Relaxed structures from a DFT study of these cases:
- tricarbonyl(trimethylenemethane)ruthenium adsorbed on a full inhibitor layer of acetylacetone (enol) (bound by Hacac → C5H7O2* + ½ H2; 3.4 per nm²) on bare TiN(100)
- the reaction Ru(tmm)(CO)3 → Ru(tmm)(CO)2* + CO* (Ru(tmm)(CO)3 = tricarbonyl(trimethylenemethane)ruthenium) at a full inhibitor layer of acetylacetone (enol) (bound by Hacac → C5H7O2* + ½ H2; 3.4 per nm²) on bare TiN(100)
- the reaction [C5H7O2]* + Ru(tmm)(CO)3 → [C5H7O2]Ru(tmm)(CO)2* + CO (Ru(tmm)(CO)3 = tricarbonyl(trimethylenemethane)ruthenium) at a full inhibitor layer of acetylacetone (enol) (bound by Hacac → C5H7O2* + ½ H2; 3.4 per nm²) on bare TiN(100)
- tricarbonyl(trimethylenemethane)ruthenium adsorbed on a full inhibitor layer of acetylacetone (enol) (bound by Hacac → C5H7O2* + ½ H2; 3.4 per nm²), less one molecule per cell, on bare TiN(100)
- the reaction [C5H7O2]* + Ru(tmm)(CO)3 → [C5H7O2]Ru(tmm)(CO)2* + CO (Ru(tmm)(CO)3 = tricarbonyl(trimethylenemethane)ruthenium) at a full inhibitor layer of acetylacetone (enol) (bound by Hacac → C5H7O2* + ½ H2; 3.4 per nm²), less one molecule per cell, on bare TiN(100)

They can include metastable forms and reference structures, such as a clean host or a free molecule. Learned potentials proposed many of the starting structures, and made any amorphous part.

A slab (C32H41N80O13RuTi80), relaxed in r2SCAN+rVV10 with the first 80 atoms held:
247
Lattice="13.3585 0 0 0 13.3585 0 0 0 27.5" pbc="T T F"
N 0 0 6
N 6.679 0 6
Ti 4.676 0.668 6
Ti 11.355 0.668 6
N 2.672 1.336 6
N 9.351 1.336 6
Ti 0.668 2.004 6
Ti 7.347 2.004 6
N 5.343 2.672 6
N 12.023 2.672 6
Ti 3.34 3.34 6
Ti 10.019 3.34 6
N 1.336 4.008 6
N 8.015 4.008 6
Ti 6.011 4.676 6
Ti 12.691 4.676 6
N 4.008 5.343 6
N 10.687 5.343 6
Ti 2.004 6.011 6
Ti 8.683 6.011 6
N 0 6.679 6
N 6.679 6.679 6
Ti 4.676 7.347 6
Ti 11.355 7.347 6
N 2.672 8.015 6
N 9.351 8.015 6
Ti 0.668 8.683 6
Ti 7.347 8.683 6
N 5.343 9.351 6
N 12.023 9.351 6
Ti 3.34 10.019 6
Ti 10.019 10.019 6
N 1.336 10.687 6
N 8.015 10.687 6
Ti 6.011 11.355 6
Ti 12.691 11.355 6
N 4.008 12.023 6
N 10.687 12.023 6
Ti 2.004 12.691 6
Ti 8.683 12.691 6
Ti 0 0 8.112
Ti 6.679 0 8.112
N 4.676 0.668 8.112
N 11.355 0.668 8.112
Ti 2.672 1.336 8.112
Ti 9.351 1.336 8.112
N 0.668 2.004 8.112
N 7.347 2.004 8.112
Ti 5.343 2.672 8.112
Ti 12.023 2.672 8.112
N 3.34 3.34 8.112
N 10.019 3.34 8.112
Ti 1.336 4.008 8.112
Ti 8.015 4.008 8.112
N 6.011 4.676 8.112
N 12.691 4.676 8.112
Ti 4.008 5.343 8.112
Ti 10.687 5.343 8.112
N 2.004 6.011 8.112
N 8.683 6.011 8.112
Ti 0 6.679 8.112
Ti 6.679 6.679 8.112
N 4.676 7.347 8.112
N 11.355 7.347 8.112
Ti 2.672 8.015 8.112
Ti 9.351 8.015 8.112
N 0.668 8.683 8.112
N 7.347 8.683 8.112
Ti 5.343 9.351 8.112
Ti 12.023 9.351 8.112
N 3.34 10.019 8.112
N 10.019 10.019 8.112
Ti 1.336 10.687 8.112
Ti 8.015 10.687 8.112
N 6.011 11.355 8.112
N 12.691 11.355 8.112
Ti 4.008 12.023 8.112
Ti 10.687 12.023 8.112
N 2.004 12.691 8.112
N 8.683 12.691 8.112
N 0.001 0.001 10.244
N 6.678 0.005 10.242
Ti 4.642 0.662 10.222
Ti 11.322 0.651 10.225
Ti 0.699 2.005 10.231
Ti 7.375 2.01 10.229
N 5.342 2.675 10.239
N 12.022 2.668 10.237
Ti 3.311 3.336 10.233
Ti 9.99 3.329 10.23
Ti 6.041 4.694 10.223
Ti 12.722 4.682 10.215
N 4.007 5.342 10.246
N 10.687 5.338 10.239
Ti 1.981 6.023 10.23
Ti 8.656 5.999 10.214
Ti 11.377 7.342 10.221
Ti 4.673 7.351 10.234
N 9.358 8.014 10.234
Ti 0.692 8.675 10.229
Ti 7.341 8.657 10.208
N 12.03 9.35 10.238
N 5.339 9.352 10.239
Ti 3.321 10.029 10.228
Ti 10.027 10.046 10.209
N 8.01 10.688 10.236
Ti 5.99 11.36 10.223
Ti 12.696 11.351 10.233
Ti 2.03 12.682 10.231
Ti 8.711 12.705 10.22
N 2.672 1.334 10.269
N 9.352 1.337 10.268
N 1.336 4.011 10.263
N 8.013 4.006 10.259
N -0.001 6.684 10.261
N 6.671 6.681 10.258
N 2.677 8.015 10.269
N 1.333 10.687 10.266
N 4.01 12.019 10.262
N 10.695 12.021 10.259
Ti 5.34 2.675 12.211
Ti 12.013 2.668 12.208
Ti 10.684 5.347 12.218
Ti 4.008 5.356 12.228
Ti 9.349 8.017 12.208
Ti 5.351 9.347 12.225
Ti 12.02 9.353 12.223
Ti 8.021 10.683 12.211
Ti -0.001 13.347 12.222
Ti 6.679 13.352 12.218
N 4.701 0.677 12.324
N 11.377 0.669 12.335
N 0.65 1.996 12.34
N 7.328 1.995 12.342
N 5.986 4.675 12.322
N 12.663 4.67 12.301
N 2.016 6.007 12.32
N 8.707 6.024 12.319
N 4.68 7.346 12.342
N 11.332 7.351 12.348
N 0.655 8.684 12.305
N 7.361 8.702 12.333
N 3.357 10.012 12.301
N 10.012 9.995 12.336
N 12.689 11.352 12.334
N 1.99 12.696 12.311
N 8.661 12.679 12.324
Ti 2.674 1.332 12.427
Ti 9.351 1.328 12.426
N 3.353 3.355 12.362
N 10.036 3.352 12.358
Ti 1.338 4.001 12.387
Ti 8.022 4.004 12.392
Ti 0.008 6.677 12.393
Ti 6.7 6.677 12.405
Ti 2.679 8.023 12.43
Ti 1.344 10.682 12.425
N 6.038 11.345 12.353
Ti 4.008 12.024 12.411
Ti 10.678 12.021 12.41
O 2.794 1.28 14.418
O 9.469 1.266 14.412
O 1.04 4.117 14.401
O 7.776 4.155 14.371
O 13.238 6.709 14.401
O 6.752 6.804 14.413
O 2.624 8.075 14.389
O 1.337 10.647 14.38
O 4.03 12.034 14.365
O 10.608 11.952 14.385
H 12.195 2.097 14.902
H 5.537 2.346 14.911
H 0.562 1.779 15.143
C 0.046 3.862 15.147
C 6.864 3.991 15.24
H 7.2 1.871 15.256
C 12.548 6.202 15.34
C 13.094 2.417 15.447
H 11.009 7.666 15.359
C 6.42 2.583 15.522
C 6.342 6.401 15.544
C 9.871 1.205 15.616
C 3.257 1.26 15.602
C 2.163 8.052 15.574
C 1.244 10.391 15.619
C 10.601 12.161 15.635
C 4.181 12.279 15.598
C 12.565 4.848 15.695
H 1.941 5.952 15.702
H 9.704 3.328 15.794
H 3.259 3.39 15.776
C 6.264 5.054 15.928
H 5.132 8.095 16.007
H 5.702 10.85 16.03
H 13.334 12.072 15.995
C 11.655 7.157 16.08
H 11.611 10.325 16.084
C 10.374 0.049 16.233
C 3.876 0.152 16.198
C 1.556 9.151 16.201
C 2.344 6.76 16.318
H 4.058 10.287 16.312
C 3.092 2.52 16.414
C 9.724 2.455 16.445
H 11.851 4.525 16.441
C 4.724 11.147 16.422
H 12.856 2.27 16.503
H 3.409 6.555 16.452
C 5.902 7.485 16.489
H 12.28 7.927 16.541
H 9.901 10.347 16.493
C 10.817 10.948 16.501
C 0.789 11.533 16.486
H 6.104 2.456 16.558
H 1.617 12.241 16.594
H 6.754 8.143 16.681
H 2.066 2.596 16.785
H 5.703 4.819 16.825
H 11.047 6.67 16.841
H 8.775 2.428 16.993
H 4.122 0.251 17.248
H 10.52 2.54 17.184
H 10.561 0.119 17.298
H 3.765 2.546 17.271
H 1.855 6.763 17.291
H 1.333 9.043 17.255
H 6.499 0.171 17.414
H 5.531 7.099 17.437
H 0.477 11.208 17.478
H 11.053 11.206 17.533
H 4.82 11.395 17.477
H 8.197 12.834 17.499
C 7.276 13.076 18.018
O 6.253 3.354 19.203
C 6.899 12.315 19.166
H 4.95 13.262 19.326
C 6.777 2.387 19.524
H 8.916 11.602 19.515
O 10.527 1.541 19.68
C 9.42 1.266 19.784
C 5.763 12.811 19.882
Ru 7.598 0.729 20.003
C 7.983 11.879 19.991
H 5.492 12.344 20.821
H 7.762 11.388 20.931
C 7.554 0.975 21.9
O 7.502 1.088 23.037

A slab (C25H35N80O10Ti80), relaxed in r2SCAN+rVV10 with the first 80 atoms held:
230
Lattice="13.3585 0 0 0 13.3585 0 0 0 25" pbc="T T F"
N 0 0 6
N 6.679 0 6
Ti 4.676 0.668 6
Ti 11.355 0.668 6
N 2.672 1.336 6
N 9.351 1.336 6
Ti 0.668 2.004 6
Ti 7.347 2.004 6
N 5.343 2.672 6
N 12.023 2.672 6
Ti 3.34 3.34 6
Ti 10.019 3.34 6
N 1.336 4.008 6
N 8.015 4.008 6
Ti 6.011 4.676 6
Ti 12.691 4.676 6
N 4.008 5.343 6
N 10.687 5.343 6
Ti 2.004 6.011 6
Ti 8.683 6.011 6
N 0 6.679 6
N 6.679 6.679 6
Ti 4.676 7.347 6
Ti 11.355 7.347 6
N 2.672 8.015 6
N 9.351 8.015 6
Ti 0.668 8.683 6
Ti 7.347 8.683 6
N 5.343 9.351 6
N 12.023 9.351 6
Ti 3.34 10.019 6
Ti 10.019 10.019 6
N 1.336 10.687 6
N 8.015 10.687 6
Ti 6.011 11.355 6
Ti 12.691 11.355 6
N 4.008 12.023 6
N 10.687 12.023 6
Ti 2.004 12.691 6
Ti 8.683 12.691 6
Ti 0 0 8.112
Ti 6.679 0 8.112
N 4.676 0.668 8.112
N 11.355 0.668 8.112
Ti 2.672 1.336 8.112
Ti 9.351 1.336 8.112
N 0.668 2.004 8.112
N 7.347 2.004 8.112
Ti 5.343 2.672 8.112
Ti 12.023 2.672 8.112
N 3.34 3.34 8.112
N 10.019 3.34 8.112
Ti 1.336 4.008 8.112
Ti 8.015 4.008 8.112
N 6.011 4.676 8.112
N 12.691 4.676 8.112
Ti 4.008 5.343 8.112
Ti 10.687 5.343 8.112
N 2.004 6.011 8.112
N 8.683 6.011 8.112
Ti 0 6.679 8.112
Ti 6.679 6.679 8.112
N 4.676 7.347 8.112
N 11.355 7.347 8.112
Ti 2.672 8.015 8.112
Ti 9.351 8.015 8.112
N 0.668 8.683 8.112
N 7.347 8.683 8.112
Ti 5.343 9.351 8.112
Ti 12.023 9.351 8.112
N 3.34 10.019 8.112
N 10.019 10.019 8.112
Ti 1.336 10.687 8.112
Ti 8.015 10.687 8.112
N 6.011 11.355 8.112
N 12.691 11.355 8.112
Ti 4.008 12.023 8.112
Ti 10.687 12.023 8.112
N 2.004 12.691 8.112
N 8.683 12.691 8.112
N 0.001 0.001 10.243
N 6.678 0.005 10.243
Ti 4.641 0.662 10.223
Ti 11.32 0.652 10.226
Ti 0.699 2.004 10.229
Ti 7.376 2.01 10.232
N 5.342 2.675 10.24
N 12.022 2.668 10.236
Ti 3.31 3.335 10.235
Ti 9.99 3.33 10.231
Ti 6.043 4.694 10.224
Ti 12.723 4.682 10.216
N 4.007 5.341 10.245
N 10.688 5.338 10.24
Ti 1.98 6.023 10.23
Ti 8.656 5.999 10.215
Ti 11.378 7.341 10.223
Ti 4.673 7.35 10.233
N 9.359 8.014 10.235
Ti 0.693 8.675 10.228
Ti 7.342 8.656 10.207
N 12.03 9.349 10.237
N 5.339 9.352 10.238
Ti 3.321 10.03 10.228
Ti 10.026 10.047 10.209
N 8.01 10.689 10.236
Ti 5.99 11.361 10.223
Ti 12.697 11.35 10.231
Ti 2.031 12.681 10.23
Ti 8.712 12.706 10.22
N 2.672 1.334 10.27
N 9.351 1.338 10.269
N 1.336 4.01 10.263
N 8.013 4.006 10.259
N -0.001 6.684 10.26
N 6.671 6.681 10.259
N 2.678 8.015 10.267
N 1.333 10.687 10.265
N 4.01 12.019 10.263
N 10.695 12.021 10.259
Ti 5.338 2.675 12.213
Ti 12.012 2.67 12.207
Ti 10.684 5.348 12.22
Ti 4.005 5.356 12.226
Ti 9.35 8.017 12.209
Ti 5.353 9.346 12.224
Ti 12.02 9.352 12.221
Ti 8.021 10.683 12.21
Ti 13.355 13.346 12.219
Ti 6.68 13.353 12.219
N 4.699 0.676 12.328
N 11.378 0.67 12.333
N 0.65 1.995 12.335
N 7.328 1.996 12.343
N 5.985 4.674 12.323
N 12.663 4.671 12.299
N 2.017 6.006 12.319
N 8.708 6.024 12.319
N 4.681 7.346 12.34
N 11.332 7.352 12.35
N 0.656 8.684 12.301
N 7.361 8.702 12.334
N 3.358 10.013 12.301
N 10.013 9.995 12.339
N 12.689 11.352 12.331
N 1.989 12.694 12.31
N 8.662 12.68 12.326
Ti 2.67 1.328 12.43
Ti 9.356 1.328 12.433
N 3.352 3.353 12.366
N 10.037 3.353 12.356
Ti 1.337 3.999 12.388
Ti 8.022 4.003 12.391
Ti 0.012 6.677 12.393
Ti 6.7 6.678 12.409
Ti 2.682 8.025 12.429
Ti 1.342 10.682 12.427
N 6.038 11.345 12.353
Ti 4.006 12.022 12.415
Ti 10.682 12.021 12.415
O 2.761 1.269 14.42
O 9.473 1.286 14.421
O 1.01 4.118 14.399
O 7.775 4.165 14.372
O 13.255 6.725 14.4
O 6.751 6.81 14.415
O 2.636 8.073 14.381
O 1.339 10.632 14.374
O 4.032 12.039 14.375
O 10.614 11.976 14.38
H 12.115 2.139 14.827
H 5.491 2.421 14.863
H 0.468 1.779 15.121
C 0.001 3.876 15.13
H 7.129 1.874 15.218
C 6.867 4.007 15.243
C 12.567 6.233 15.348
C 13.006 2.434 15.403
H 11.103 7.77 15.41
C 6.375 2.609 15.491
C 3.253 1.274 15.593
C 6.373 6.418 15.561
C 2.235 8.076 15.587
C 1.289 10.403 15.621
C 10.485 12.118 15.634
C 4.27 12.335 15.583
C 9.768 1.163 15.65
C 12.545 4.875 15.69
H 3.262 3.403 15.767
H 1.879 6.005 15.82
H 9.731 3.286 15.889
H 5.849 10.936 15.873
C 6.304 5.075 15.957
H 5.189 8.13 16.029
H 13.295 12.012 16.001
C 11.728 7.214 16.116
H 11.576 10.338 16.104
C 3.944 0.204 16.178
C 1.654 9.186 16.22
H 3.488 6.499 16.299
C 2.436 6.791 16.338
H 9.834 10.205 16.293
C 10.171 13.326 16.265
H 12.729 2.283 16.449
C 3.051 2.534 16.395
H 11.822 4.564 16.434
C 4.944 11.264 16.393
C 9.626 2.396 16.509
H 6.036 2.464 16.517
C 5.954 7.511 16.505
H 4.277 10.398 16.454
C 10.689 10.871 16.452
C 0.809 11.549 16.468
H 1.593 12.313 16.502
H 12.395 7.944 16.585
H 2.005 2.62 16.698
H 6.816 8.159 16.69
H 5.747 4.845 16.858
H 11.105 6.745 16.874
H 8.632 2.431 16.962
H 4.254 0.337 17.207
H 10.355 2.403 17.32
H 3.673 2.556 17.289
H 1.471 9.097 17.283
H 10.243 13.343 17.346
H 2.111 6.852 17.376
H 5.2 11.591 17.4
H 5.586 7.133 17.457
H 10.775 11.076 17.518
H 0.569 11.248 17.487
